Relaxed surfaces of KMnTe2 (I-4m2)

Miller indices refer to the conventional cell with roughly a = 4.5 Å, c = 14.7 Å. A slab's termination, or an adsorbate's site, needn't be the most stable one. Unless it was free, the lattice is the bulk crystal's, which may come from another functional.

A (110) slab (4 K, 4 Mn and 8 Te atoms, net moment 16 μB), relaxed in r2SCAN with the first 8 atoms held:
16
Lattice="6.0464 0 0 -3.0232 7.365 0 0 0 26.1413" pbc="T T F"
Mn 1.512 3.683 10.803
K 3.023 0 12.315
Te 0 2.097 12.315
Te 3.023 5.268 12.315
Mn -1.512 3.683 13.826
K 0 0 15.338
Te 3.023 2.097 15.338
Te 0 5.268 15.338
K 0 0 9.139
Te 2.927 2.056 9.202
Te 0.096 5.309 9.202
Mn -1.512 3.683 10.541
Mn 1.512 3.683 16.852
Te -0.141 2.201 18.1
Te 3.164 5.164 18.1
K 3.023 0 18.368

A (114) slab (10 K, 10 Mn and 20 Te atoms, net moment 44 μB), relaxed in r2SCAN:
40
Lattice="6.0464 0 0 0 19.0581 0 0 0 27.2433" pbc="T T F"
Te 3.044 1.529 7.792
Te 0.039 12.947 8.542
K 2.959 17.247 8.839
K 0.038 7.974 9.164
Te 2.683 13.51 9.345
Mn 4.582 2.099 9.833
Mn 1.561 1.964 9.926
Te 0.127 4.239 9.852
Te 5.997 18.801 10.145
Te 3.055 9.282 10.201
Mn 4.414 11.578 10.177
K 3.145 5.765 11.392
K 6.015 15.211 11.359
Te 3.104 2.15 12.176
Te 5.961 11.699 12.332
Te 2.961 16.767 12.432
Mn 1.584 9.564 12.484
Mn 4.571 18.902 12.487
Te 0.133 7.287 12.683
K 0.102 3.774 13.622
K 2.951 13.303 13.622
Te 0.133 0.262 14.56
Mn 4.571 7.704 14.756
Te 2.961 9.839 14.811
Mn 1.584 17.043 14.759
Te 5.961 14.907 14.911
Te 3.104 5.398 15.067
K 3.145 1.783 15.851
K 6.015 11.395 15.884
Te 3.055 17.324 17.042
Te 5.997 7.806 17.098
Mn 4.414 15.028 17.066
Mn 1.561 5.584 17.317
Te 0.127 3.309 17.391
Mn 4.582 5.45 17.411
Te 2.683 13.096 17.898
K 0.038 18.632 18.08
K 2.959 9.359 18.404
Te 0.039 13.659 18.701
Te 3.044 6.02 19.451

A (112) slab (4 K, 4 Mn and 8 Te atoms, net moment 16 μB), relaxed in r2SCAN with the first 5 atoms held:
16
Lattice="6.0464 0 0 0 7.9614 0 0 0 25.9509" pbc="T T F"
Te 0 0.791 11.373
Te 3.023 3.726 12.577
Mn 4.535 1.685 13.374
K 0 5.665 13.374
Te 3.023 7.605 14.17
K 6.025 0.162 7.876
Te 2.999 1.76 8.405
Te 0.044 4.971 9.577
Mn 4.524 2.915 10.314
Mn 1.528 2.874 10.401
K 3.038 6.789 10.579
Te 5.909 2.59 15.527
Mn 1.486 0.561 16.093
K 2.903 4.631 16.497
Te 5.824 6.806 16.887
Te 3.46 1.122 17.562
